Relaxed crystal structures

TaVO5 (Pnma), relaxed in r2SCAN+U:
{"group": "Pnma", "cell": {"a": 11.896, "b": 5.551, "c": 6.975}, "sites": [["Ta", "4c", 0.0586, 0.25, 0.3427], ["V", "4c", 0.3456, 0.25, 0.5299], ["O", "4b", 0, 0, 0.5], ["O", "8d", 0.1236, -0.0004, 0.1581], ["O", "4c", 0.2045, 0.25, 0.4726], ["O", "4c", 0.923, 0.25, 0.1773]]}

V2WO8 (P-3m1), relaxed in r2SCAN+U:
{"group": "P-3m1", "cell": {"a": 5.554, "c": 5.876}, "sites": [["V", "2d", "1/3", "2/3", 0.2882], ["W", "1a", 0, 0, 0], ["O", "2d", "1/3", "2/3", 0.5582], ["O", "6i", 0.1613, 0.8387, 0.1863]]}

TiV2MoO10 (Pmn21), relaxed in r2SCAN+U:
{"group": "Pmn2_1", "cell": {"a": 5.48, "b": 11.699, "c": 6.862}, "sites": [["Mo", "2a", 0, 0.8033, 0.357], ["Ti", "2a", 0, 0.3143, 0.1757], ["V", "2a", 0, 0.0978, 0.5235], ["V", "2a", 0, 0.593, 0.9694], ["O", "4b", 0.2462, 0.7503, 0.4927], ["O", "4b", 0.2488, 0.8698, 0.151], ["O", "4b", 0.2521, 0.626, 0.837], ["O", "2a", 0, 0.9497, 0.4648], ["O", "2a", 0, 0.6707, 0.1814], ["O", "2a", 0, 0.4513, 0.0172], ["O", "2a", 0, 0.1714, 0.3083]]}

TiV2WO10 (P21), relaxed in r2SCAN+U:
{"group": "P2_1", "cell": {"a": 5.41, "b": 6.814, "c": 11.669, "beta": 89.76}, "sites": [["Ti", "2a", 0.2361, 0.2616, 0.8142], ["V", "2a", 0.2342, 0.9021, 0.5971], ["V", "2a", 0.2757, 0.4647, 0.0933], ["W", "2a", 0.2545, 0.0755, 0.3031], ["O", "2a", 0.0246, 0.4564, 0.7399], ["O", "2a", 0.041, 0.293, 0.3785], ["O", "2a", 0.0544, 0.6213, 0.1388], ["O", "2a", 0.2347, 0.4152, 0.9522], ["O", "2a", 0.2575, 0.249, 0.1722], ["O", "2a", 0.2509, 0.1133, 0.6725], ["O", "2a", 0.2618, 0.9585, 0.4503], ["O", "2a", 0.4436, 0.0682, 0.8873], ["O", "2a", 0.4653, 0.7508, 0.637], ["O", "2a", 0.4718, 0.9107, 0.2404]]}

VWO5 (P212121), relaxed in r2SCAN+U:
{"group": "P2_12_12_1", "cell": {"a": 5.498, "b": 6.843, "c": 11.9}, "sites": [["V", "4a", 0.2725, 0.8879, 0.4493], ["W", "4a", 0.2291, 0.7137, 0.1557], ["O", "4a", 0.0302, 0.4413, 0.6129], ["O", "4a", 0.0507, 0.0996, 0.3756], ["O", "4a", 0.0337, 0.2688, 0.0061], ["O", "4a", 0.2466, 0.7554, 0.303], ["O", "4a", 0.2477, 0.9393, 0.0827]]}

Ti2VO6 (P42/mnm), relaxed in r2SCAN+U:
{"group": "P4_2/mnm", "cell": {"a": 4.549, "c": 8.904}, "sites": [["V", "2a", 0, 0, 0], ["Ti", "4e", 0, 0, 0.3308], ["O", "4f", 0.2968, 0.2968, 0], ["O", "8j", 0.3043, 0.3043, 0.3332]]}

TiV2MoO10 (P21), relaxed in r2SCAN+U:
{"group": "P2_1", "cell": {"a": 5.41, "b": 6.81, "c": 11.649, "beta": 89.68}, "sites": [["Ti", "2a", 0.2324, 0.2616, 0.8155], ["V", "2a", 0.2339, 0.9121, 0.5976], ["V", "2a", 0.2793, 0.4719, 0.0929], ["Mo", "2a", 0.2542, 0.0786, 0.3024], ["O", "2a", 0.0241, 0.4686, 0.7404], ["O", "2a", 0.0402, 0.3058, 0.378], ["O", "2a", 0.0617, 0.6337, 0.1399], ["O", "2a", 0.2343, 0.4247, 0.9523], ["O", "2a", 0.2587, 0.2591, 0.1709], ["O", "2a", 0.2521, 0.1275, 0.6727], ["O", "2a", 0.2633, 0.9682, 0.4491], ["O", "2a", 0.4355, 0.0735, 0.8892], ["O", "2a", 0.4617, 0.7616, 0.6382], ["O", "2a", 0.4691, 0.92, 0.2386]]}

GeV2MoO10 (P21), relaxed in r2SCAN+U:
{"group": "P2_1", "cell": {"a": 5.311, "b": 6.687, "c": 11.47, "beta": 89.75}, "sites": [["Ge", "2a", 0.2385, 0.268, 0.8166], ["V", "2a", 0.2304, 0.917, 0.6003], ["V", "2a", 0.2756, 0.4782, 0.0895], ["Mo", "2a", 0.2524, 0.0775, 0.2995], ["O", "2a", 0.0335, 0.4633, 0.7413], ["O", "2a", 0.0508, 0.3091, 0.3765], ["O", "2a", 0.0544, 0.6364, 0.1401], ["O", "2a", 0.2287, 0.4306, 0.9457], ["O", "2a", 0.2569, 0.2575, 0.1664], ["O", "2a", 0.2524, 0.1355, 0.676], ["O", "2a", 0.2661, 0.9674, 0.4493], ["O", "2a", 0.4328, 0.0788, 0.8909], ["O", "2a", 0.4532, 0.7578, 0.6433], ["O", "2a", 0.4697, 0.912, 0.2347]]}

TiV2MoO10 (P21), relaxed in r2SCANh:
{"group": "P2_1", "cell": {"a": 5.398, "b": 6.795, "c": 11.607, "beta": 89.71}, "sites": [["Ti", "2a", 0.2319, 0.2616, 0.816], ["V", "2a", 0.2355, 0.916, 0.5978], ["V", "2a", 0.2784, 0.4741, 0.0928], ["Mo", "2a", 0.2539, 0.0803, 0.3023], ["O", "2a", 0.0219, 0.4707, 0.7415], ["O", "2a", 0.0354, 0.3086, 0.3774], ["O", "2a", 0.0593, 0.6357, 0.1387], ["O", "2a", 0.2361, 0.4272, 0.9525], ["O", "2a", 0.2582, 0.2632, 0.1709], ["O", "2a", 0.2517, 0.1317, 0.6731], ["O", "2a", 0.2629, 0.973, 0.4489], ["O", "2a", 0.4378, 0.0774, 0.8887], ["O", "2a", 0.4643, 0.7681, 0.6378], ["O", "2a", 0.4703, 0.9249, 0.239]]}

TiV2MoO10 (P4), relaxed in r2SCAN+U:
{"group": "P4", "cell": {"a": 6.593, "c": 4.117}, "sites": [["Mo", "1a", 0, 0, 0.33], ["Ti", "1b", 0.5, 0.5, 0.7008], ["V", "2c", 0, 0.5, 1.0131], ["O", "1a", 0, 0, 0.7437], ["O", "1b", 0.5, 0.5, 0.2948], ["O", "4d", 0.7209, 0.0405, 0.245], ["O", "4d", 0.7984, 0.4616, 0.7796]]}

GeV2MoO10 (P4/n), relaxed in r2SCAN+U:
{"group": "P4/n", "origin": 2, "cell": {"a": 6.34, "c": 8.75}, "sites": [["V", "2a", 0.25, 0.75, 0], ["Ge", "2b", 0.25, 0.75, 0.5], ["V", "2c", 0.25, 0.25, 0.1594], ["Mo", "2c", 0.25, 0.25, 0.6581], ["O", "2c", 0.25, 0.25, 0.3408], ["O", "2c", 0.25, 0.25, 0.8511], ["O", "8g", 0.0346, 0.7058, 0.8875], ["O", "8g", 0.0346, 0.6863, 0.3862]]}

GeV2MoO10 (P21), relaxed in r2SCAN+U:
{"group": "P2_1", "cell": {"a": 13.619, "b": 5.336, "c": 6.798, "beta": 122.69}, "sites": [["Mo", "2a", 0.2947, 0.25, 0.9182], ["Ge", "2a", 0.1898, 0.7588, 0.1205], ["V", "2a", 0.3967, 0.769, 0.6932], ["V", "2a", 0.0929, 0.2724, 0.3036], ["O", "2a", 0.255, 0.9697, 0.9964], ["O", "2a", 0.2399, 0.4725, 0.0259], ["O", "2a", 0.3636, 0.044, 0.7607], ["O", "2a", 0.351, 0.5396, 0.7919], ["O", "2a", 0.1429, 0.0434, 0.2096], ["O", "2a", 0.1239, 0.5565, 0.2403], ["O", "2a", 0.1586, 0.2529, 0.6045], ["O", "2a", 0.3323, 0.7496, 0.3965], ["O", "2a", 0.4498, 0.2533, 0.174], ["O", "2a", 0.0544, 0.7501, 0.8269]]}

GeV2MoO10 (P-1), relaxed in r2SCAN+U:
{"group": "P-1", "cell": {"a": 5.318, "b": 6.793, "c": 11.438, "alpha": 87.45, "beta": 89.81, "gamma": 89.89}, "sites": [["Ge", "2i", 0.2397, 0.4311, 0.3105], ["V", "2i", 0.2335, 0.796, 0.1031], ["V", "2i", 0.2741, 0.2896, 0.5928], ["Mo", "2i", 0.2507, 0.8766, 0.7945], ["O", "2i", 0.0334, 0.2398, 0.2417], ["O", "2i", 0.0461, 0.1027, 0.8681], ["O", "2i", 0.0517, 0.435, 0.6478], ["O", "2i", 0.2316, 0.2728, 0.446], ["O", "2i", 0.2505, 0.0549, 0.6586], ["O", "2i", 0.2538, 0.5642, 0.1679], ["O", "2i", 0.2682, 0.7757, 0.9496], ["O", "2i", 0.4364, 0.6175, 0.3809], ["O", "2i", 0.4565, 0.9411, 0.1536], ["O", "2i", 0.4696, 0.7127, 0.7359]]}
